Relaxed structures: P42/nmc ZrO2(001) on Pa-3 MgTe2(100)

4 cells of ZrO2(001) on 1 of MgTe2(100), with [010] along [010]; the film is strained by −2.1% and −2.1% in the plane and +1.0% along its normal. The learned potential PET-MAD placed the film on the substrate, for up to three pairs of terminations. DFT then relaxed up to 6 Å on each side of the interface, with the rest of the substrate held and the rest of the film rigid, and the same atoms of each slab alone.

The interface (14 Mg, 56 O, 28 Te and 28 Zr atoms), relaxed in r2SCAN+rVV10:
126
Lattice="7.0431 0 0 0 7.0431 0 0 0 56" pbc="T T F"
Te 6.22 2.591 6.804
Te 4.353 6.107 6.808
Mg 3.66 3.488 7.88
Mg 6.907 7.017 7.884
Te 2.725 0.717 8.335
Te 0.804 4.244 8.334
Te 6.217 0.832 10.472
Te 4.345 4.352 10.469
Mg 3.476 0.029 11.155
Mg 0.043 3.551 11.153
Te 2.724 2.724 11.994
Te 0.797 6.246 11.994
Te 6.246 2.724 13.92
Te 4.319 6.246 13.92
Mg 0 0 14.718
Mg 3.522 3.522 14.718
Te 2.724 0.797 15.515
Te 0.797 4.319 15.515
Te 6.246 0.797 17.442
Te 4.319 4.319 17.442
Mg 3.522 0 18.239
Mg 0 3.522 18.239
Te 2.724 2.724 19.037
Te 0.797 6.246 19.037
Te 6.246 2.724 20.963
Te 4.319 6.246 20.963
Mg 0 0 21.761
Mg 3.522 3.522 21.761
Te 2.724 0.797 22.558
Te 0.797 4.319 22.558
Te 6.246 0.797 24.485
Te 4.319 4.319 24.485
Mg 0.041 3.499 25.277
Mg 3.482 7.021 25.277
Te 2.829 2.72 26.164
Te 0.694 6.243 26.165
Te 6.28 2.653 28.131
Te 4.292 6.177 28.132
Mg 3.752 3.452 29.147
Mg 6.822 6.972 29.15
Te 1.051 4.442 29.247
Te 2.479 0.921 29.254
O 3.788 3.188 31.19
O 6.798 6.703 31.192
O 6.747 2.905 31.514
O 3.841 6.436 31.516
Zr 3.567 1.306 32.102
Zr 7.024 4.819 32.1
Zr 7.024 1.237 32.479
Zr 3.567 4.765 32.478
O 1.917 1.12 33.181
O 1.631 4.641 33.176
O 5.158 1.141 33.346
O 5.434 4.664 33.344
O 3.524 3.047 33.944
O 0.026 6.569 33.947
O 0.035 2.667 34.139
O 3.513 6.186 34.141
Zr 1.793 3.031 35.015
Zr 5.289 3.011 35.007
Zr 5.304 6.532 35.007
Zr 1.757 6.553 35.018
O 1.812 1.259 36.028
O 1.736 4.779 36.027
O 5.269 1.246 36.055
O 5.323 4.768 36.054
O 0.02 3.018 36.644
O 3.529 3.032 36.587
O 3.527 6.539 36.645
O 0.021 6.554 36.588
Zr 0.013 1.264 37.654
Zr 3.535 1.264 37.654
Zr 0.013 4.786 37.654
Zr 3.535 4.786 37.654
O 1.774 1.263 38.717
O 5.296 1.263 38.717
O 1.774 4.785 38.717
O 5.296 4.785 38.717
O 0.013 3.025 39.221
O 3.535 3.025 39.221
O 0.013 6.547 39.221
O 3.535 6.547 39.221
Zr 1.774 3.022 40.283
Zr 5.295 3.022 40.283
Zr 1.774 6.543 40.283
Zr 5.295 6.543 40.283
O 1.772 1.262 41.345
O 5.293 1.262 41.345
O 1.772 4.783 41.345
O 5.293 4.783 41.345
O 0.01 3.024 41.848
O 3.531 3.024 41.848
O 0.01 6.546 41.848
O 3.531 6.546 41.848
Zr 0.013 1.264 42.91
Zr 3.535 1.264 42.91
Zr 0.013 4.786 42.91
Zr 3.535 4.786 42.91
O 1.774 1.266 43.945
O 5.295 1.266 43.945
O 1.774 4.787 43.945
O 5.295 4.787 43.945
O 0.014 3.026 44.523
O 3.536 3.026 44.523
O 0.014 6.548 44.523
O 3.536 6.548 44.523
Zr 1.773 3.02 45.554
Zr 5.295 3.02 45.554
Zr 1.773 6.541 45.554
Zr 5.295 6.541 45.554
O 1.786 1.26 46.555
O 5.307 1.26 46.555
O 1.786 4.782 46.555
O 5.307 4.782 46.555
O 0.027 3.021 47.25
O 3.548 3.021 47.25
O 0.027 6.543 47.25
O 3.548 6.543 47.25
Zr 0.029 1.261 48.224
Zr 3.55 1.261 48.224
Zr 0.029 4.782 48.224
Zr 3.55 4.782 48.224
O 1.789 1.264 49.204
O 5.311 1.264 49.204
O 1.789 4.786 49.204
O 5.311 4.786 49.204

The strained slab of P42/nmc ZrO2(001) alone (56 O and 28 Zr atoms), relaxed in r2SCAN+rVV10:
84
Lattice="7.0431 0 0 0 7.0431 0 0 0 32" pbc="T T F"
O 0.024 2.93 7.08
O 3.545 3.397 7.074
O 0.023 6.452 7.081
O 3.546 6.917 7.075
Zr 0.024 1.147 8.048
Zr 3.546 1.655 8.038
Zr 0.024 4.668 8.046
Zr 3.546 5.176 8.04
O 1.787 1.409 9.008
O 5.305 1.408 9.008
O 1.785 4.931 9.008
O 5.307 4.93 9.008
O 3.546 3.111 9.75
O 0.025 3.202 9.754
O 3.547 6.63 9.751
O 0.024 6.726 9.756
Zr 1.785 3.055 10.744
Zr 5.307 3.055 10.744
Zr 1.784 6.577 10.744
Zr 5.308 6.576 10.745
O 1.787 1.3 11.772
O 5.307 1.301 11.772
O 1.787 4.823 11.772
O 5.308 4.821 11.772
O 0.026 3.051 12.348
O 3.547 3.055 12.348
O 0.026 6.572 12.348
O 3.547 6.576 12.349
Zr 0.026 1.29 13.387
Zr 3.547 1.29 13.387
Zr 0.026 4.811 13.387
Zr 3.547 4.811 13.387
O 1.787 1.289 14.449
O 5.308 1.289 14.449
O 1.787 4.811 14.449
O 5.308 4.811 14.449
O 0.025 3.051 14.953
O 3.547 3.051 14.953
O 0.025 6.573 14.953
O 3.547 6.573 14.953
Zr 1.786 3.048 16.015
Zr 5.307 3.048 16.015
Zr 1.786 6.569 16.015
Zr 5.307 6.569 16.015
O 1.784 1.288 17.078
O 5.306 1.288 17.078
O 1.784 4.809 17.078
O 5.306 4.809 17.078
O 0.022 3.05 17.581
O 3.544 3.05 17.581
O 0.022 6.572 17.581
O 3.544 6.572 17.581
Zr 0.026 1.29 18.642
Zr 3.547 1.29 18.642
Zr 0.026 4.811 18.642
Zr 3.547 4.811 18.642
O 1.786 1.291 19.677
O 5.308 1.291 19.677
O 1.786 4.813 19.677
O 5.308 4.813 19.677
O 0.026 3.052 20.255
O 3.548 3.052 20.255
O 0.026 6.574 20.255
O 3.548 6.574 20.255
Zr 1.786 3.045 21.286
Zr 5.307 3.045 21.286
Zr 1.786 6.567 21.286
Zr 5.307 6.567 21.286
O 1.798 1.286 22.288
O 5.319 1.286 22.288
O 1.798 4.807 22.288
O 5.319 4.807 22.288
O 0.039 3.047 22.983
O 3.561 3.047 22.983
O 0.039 6.569 22.983
O 3.561 6.569 22.983
Zr 0.041 1.286 23.956
Zr 3.562 1.286 23.956
Zr 0.041 4.808 23.956
Zr 3.562 4.808 23.956
O 1.801 1.29 24.936
O 5.323 1.29 24.936
O 1.801 4.811 24.936
O 5.323 4.811 24.936
